Relaxed structures: amorphous Ta52Si32Hf16 oxide

A learned potential made each cell by melting and quenching, and DFT then relaxed it at 0 K.

A cell of the glass, with its volume free (Hf5O70Si10Ta16), relaxed in r2SCAN+rVV10:
101
Lattice="11.5048 0 0 0 11.5048 0 0 0 11.5048" pbc="T T T"
O 7.783 1.044 0.416
Ta 5.27 5.3 0.547
Si 4.702 1.944 0.723
O 4.571 3.566 0.838
O 3.243 1.274 0.87
O 10.323 4.736 0.895
O 5.625 7.722 0.949
Si 0.481 8.397 1.028
O 2.024 8.735 1.308
Hf 2.844 10.513 1.276
O 0.189 6.869 1.448
Ta 1.347 1.765 1.598
O 5.649 1.413 1.954
Si 10.607 5.862 2.044
O 11.118 9.361 2.036
O 7.075 10.209 2.141
Ta 7.337 0.621 2.247
O 11.134 1.914 2.423
O 1.596 0.103 2.458
O 5.444 5.422 2.464
O 9.296 6.697 2.475
Ta 5.771 8.824 2.498
O 4.425 10.121 2.463
O 1.99 3.211 2.558
O 8.512 2.103 2.77
O 2.656 5.859 2.918
O 9.56 11.379 3.152
Si 9.893 1.484 3.331
O 11.291 5.043 3.253
O 7.052 7.72 3.431
Ta 4.331 6.02 3.822
Si 8.553 7.294 3.792
O 4.526 7.857 3.759
Ta 10.638 9.815 3.796
Ta 1.506 4.593 3.927
O 6.899 0.62 4.179
O 9.207 8.731 4.272
O 0.304 8.361 4.564
O 10.128 1.803 4.905
O 3.281 4.638 4.896
O 8.653 6.185 4.94
O 0.915 3.128 5.048
O 11.301 10.828 5.228
O 5.043 2.582 5.43
O 5.514 5.522 5.358
O 1.142 5.893 5.377
Ta 6.715 1.916 5.507
O 7.719 3.464 5.551
Si 11.188 2.539 5.882
Hf 7.368 5.399 6.204
Ta 0.692 7.514 6.156
O 10.37 3.737 6.619
Hf 4.266 4.141 6.55
O 2.395 8.094 6.831
O 2.964 2.662 7.025
O 7.146 7.247 6.996
O 6.729 1.001 7.138
O 0.244 1.532 7.082
Hf 10.968 11.02 7.22
O 9.104 11.434 7.344
O 11.02 6.463 7.4
O 11.364 8.95 7.378
O 6.001 4.387 7.671
O 7.055 9.903 7.699
O 3.309 5.319 7.894
Si 7.6 11.395 7.941
O 8.388 5.081 8.124
Ta 10.324 4.773 8.198
Ta 1.848 2.423 8.423
Si 2.67 8.243 8.438
O 0.631 3.938 8.635
Ta 7.413 8.212 8.553
O 4.222 8.121 8.852
O 2.148 0.678 9.025
O 9.19 8.204 9.006
O 2.046 9.598 9.056
O 1.807 7.047 9.178
Hf 11.151 7.821 9.238
O 11.385 10.983 9.161
Ta 6.778 4.715 9.415
O 7.51 0.33 9.482
O 6.595 6.693 9.55
O 2.887 3.321 9.697
O 9.965 3.577 9.71
Ta 2.98 5.288 9.736
O 10.762 5.933 9.835
Si 1.379 10.928 9.751
O 7.311 2.939 9.894
O 4.942 4.645 10.027
O 6.563 9.145 10.129
Si 7.049 1.455 10.53
Ta 4.988 8.362 10.631
O 5.441 1.467 10.862
Ta 11.323 4.184 10.912
O 1.511 5.081 10.958
O 11.499 8.575 11.001
O 3.957 6.506 11.081
O 4.092 9.812 11.214
O 1.499 11.082 11.325
O 0.596 2.517 11.445
O 6.971 5.057 11.492

A cell of the glass, with its volume free (Hf5O70Si10Ta16), relaxed in r2SCAN+rVV10:
101
Lattice="11.1548 0 0 0 11.1548 0 0 0 11.1548" pbc="T T T"
O 1.156 1.479 0.102
O 5.505 9.999 0.242
Ta 6.263 3.781 0.287
O 10.905 5.654 0.305
O 7.94 9.946 0.525
O 3.858 1.255 0.694
O 4.528 6.677 1.015
Si 6.157 6.864 0.969
O 10.198 0.211 1.145
Hf 3.561 10.465 1.098
O 6.785 5.369 1.158
O 1.492 7.296 1.385
O 6.343 2.393 1.486
Si 9.142 10.257 1.602
O 2.82 3.114 1.738
O 6.734 7.964 2.021
O 9.953 8.948 2.042
Ta 6.353 9.849 1.987
Ta 0.198 5.884 2.108
Ta 3.096 7 2.257
Ta 4.513 2.128 2.352
O 9.503 6.377 2.416
O 4.366 8.981 2.357
O 5.185 0.27 2.521
O 2.217 10.858 2.512
O 0.109 4.081 2.592
O 2.225 5.431 2.838
O 8.025 10.641 2.78
O 4.967 3.908 3.146
Si 9.708 7.799 3.177
Hf 1.773 3.401 3.486
O 4.844 6.594 3.735
O 0.048 7.377 3.773
O 2.677 8.04 3.829
O 3.313 1.838 3.879
O 0.651 1.687 4.036
O 6.189 9.462 4.026
Si 5.408 5.088 4.207
O 8.657 8.34 4.222
Ta 2.125 0.135 4.364
Ta 4.472 8.593 4.417
O 6.989 5.009 4.56
O 9.064 2.773 4.83
O 0.835 10.003 4.819
O 9.457 11.1 4.765
O 3.63 10.209 4.925
Ta 7.911 10.009 4.972
O 1.633 4.37 5.175
Ta 10.3 1.548 5.316
Hf 0.83 8.175 5.541
O 4.577 4.798 5.558
O 10.323 5.287 5.61
Hf 8.463 4.573 5.828
O 6.767 0.156 5.902
O 2.389 6.939 6.02
O 5.146 8.209 6.143
O 1.806 0.896 6.177
Si 0.48 4.587 6.255
O 10.308 7.946 6.534
O 11.074 3.081 6.596
O 8.041 9.146 6.565
O 4.49 0.811 7.045
Si 4.389 4.245 7.04
O 8.129 6.092 7.04
O 9.913 0.948 7.103
O 3.205 3.166 7.055
Si 5.978 0.309 7.297
O 8.389 3.241 7.48
O 5.816 3.644 7.53
O 1.04 5.362 7.625
O 1.449 8.613 7.595
Ta 2.797 1.419 7.714
Ta 8.848 7.704 7.707
Si 5.358 8.464 7.708
Ta 2.592 6.795 7.853
O 3.943 5.471 8.01
O 5.813 10.038 8.173
O 6.776 1.289 8.322
Si 7.025 2.899 8.286
O 6.647 7.76 8.32
Ta 10.403 2.268 8.402
O 3.932 8.153 8.426
O 1.03 1.877 8.6
O 2.62 10.807 8.68
O 10.039 6.743 8.971
O 10.365 4.041 9.124
O 8.74 9.029 9.158
O 3.503 2.086 9.441
Ta 1.733 9.388 9.372
O 1.61 7.052 9.539
Ta 0.184 5.578 9.626
O 7.167 3.386 9.831
Hf 6.989 9.159 9.95
O 9.918 1.337 9.998
O 0.288 10.332 10.149
O 1.711 4.261 10.277
O 6.662 7.412 10.718
Si 11.008 0.568 10.931
Ta 2.595 2.772 10.907
O 2.752 9.246 10.946
O 4.499 3.829 11.113

A cell of the glass, with its volume free (Hf5O70Si10Ta16), relaxed in r2SCAN+rVV10:
101
Lattice="11.3451 0 0 0 11.3451 0 0 0 11.3451" pbc="T T T"
O 2.562 6.278 0.117
O 10.721 4.267 0.411
Ta 0.793 5.535 0.523
O 11.262 7.115 0.548
O 1.007 0.694 0.573
Hf 10.285 0.306 0.755
Si 3.035 9.757 0.9
O 6.483 10.178 0.943
O 6.529 6.952 1.007
O 4.121 8.491 1.013
O 3.901 11.022 1.456
Hf 11.265 8.797 1.715
O 1.792 9.295 1.855
O 5.84 4.439 1.952
O 5.582 1.737 2.264
O 1.114 5.042 2.344
Ta 5.672 11.173 2.269
O 9.806 1.4 2.44
O 10.169 10.335 2.463
Ta 6.291 6.15 2.646
Si 6.238 3.107 2.796
O 7.843 3.053 2.798
O 10.131 7.622 2.952
O 7.463 0.022 3.276
Si 9.304 2.689 3.31
O 10.253 3.974 3.279
O 4.664 6.851 3.306
O 7.933 5.848 3.569
O 6.875 8.013 3.598
O 5.038 10.022 3.64
Si 0.402 4.441 3.697
Ta 9.169 11.211 4.05
Ta 8.764 7.562 4.153
O 1.153 3.154 4.314
O 5.712 3.458 4.278
Ta 5.125 8.332 4.5
O 8.786 9.423 4.609
O 9.294 1.899 4.747
O 0.314 5.624 4.787
O 10.883 10.981 5.163
O 3.374 8.557 5.325
O 3.458 2.682 5.387
O 5.507 0.691 5.729
Si 1.893 2.743 5.715
O 9.641 7.013 5.732
O 5.414 6.728 5.761
Ta 5.287 2.504 5.882
Si 11.192 6.582 5.997
O 0.91 7.812 6.04
O 8.242 0.279 6.099
O 6.092 9.035 6.084
O 1.451 1.288 6.287
O 7.176 2.913 6.343
O 10.097 3.458 6.829
O 1.513 3.856 6.823
Ta 0.26 11.235 6.836
Ta 8.765 2.085 6.874
Ta 2.48 8.385 6.946
Hf 6.628 10.743 6.862
O 2.216 10.231 7.447
O 10.298 0.954 7.527
O 11.249 5.955 7.475
Ta 5.426 7.188 7.532
O 3.225 6.667 7.646
O 10.97 9.511 7.612
O 4.805 2.901 7.691
O 4.275 8.826 7.905
O 5.597 5.379 7.967
Ta 0.051 4.147 8.077
O 7.25 7.483 8.089
O 5.58 11.333 8.439
O 7.864 9.991 8.465
O 7.992 2.017 8.696
Si 5.029 4.088 8.745
O 1.487 7.951 9.039
Si 8.131 8.463 9.03
Hf 3.748 10.586 9.045
O 0.946 2.8 9.165
O 0.496 11.084 9.232
O 9.918 4.101 9.317
O 9.693 8.137 9.335
O 3.616 4.547 9.422
Ta 0.001 9.11 9.398
O 3.022 1.017 9.613
Ta 2.718 6.194 9.562
O 6.137 3.725 9.837
O 1.023 5.304 9.773
O 4.651 7.084 9.889
Ta 1.24 1.211 10.14
Si 7.211 2.546 10.076
O 5.147 9.783 10.272
Hf 6.973 10.85 10.278
O 7.37 8.554 10.464
Si 9.858 3.348 10.73
O 2.616 9.89 10.67
O 6.426 1.323 10.754
O 10.529 1.872 10.759
O 8.756 11.169 11.031
O 8.303 3.158 11.127
Ta 5.526 8.129 11.181
O 10.976 9.701 11.29
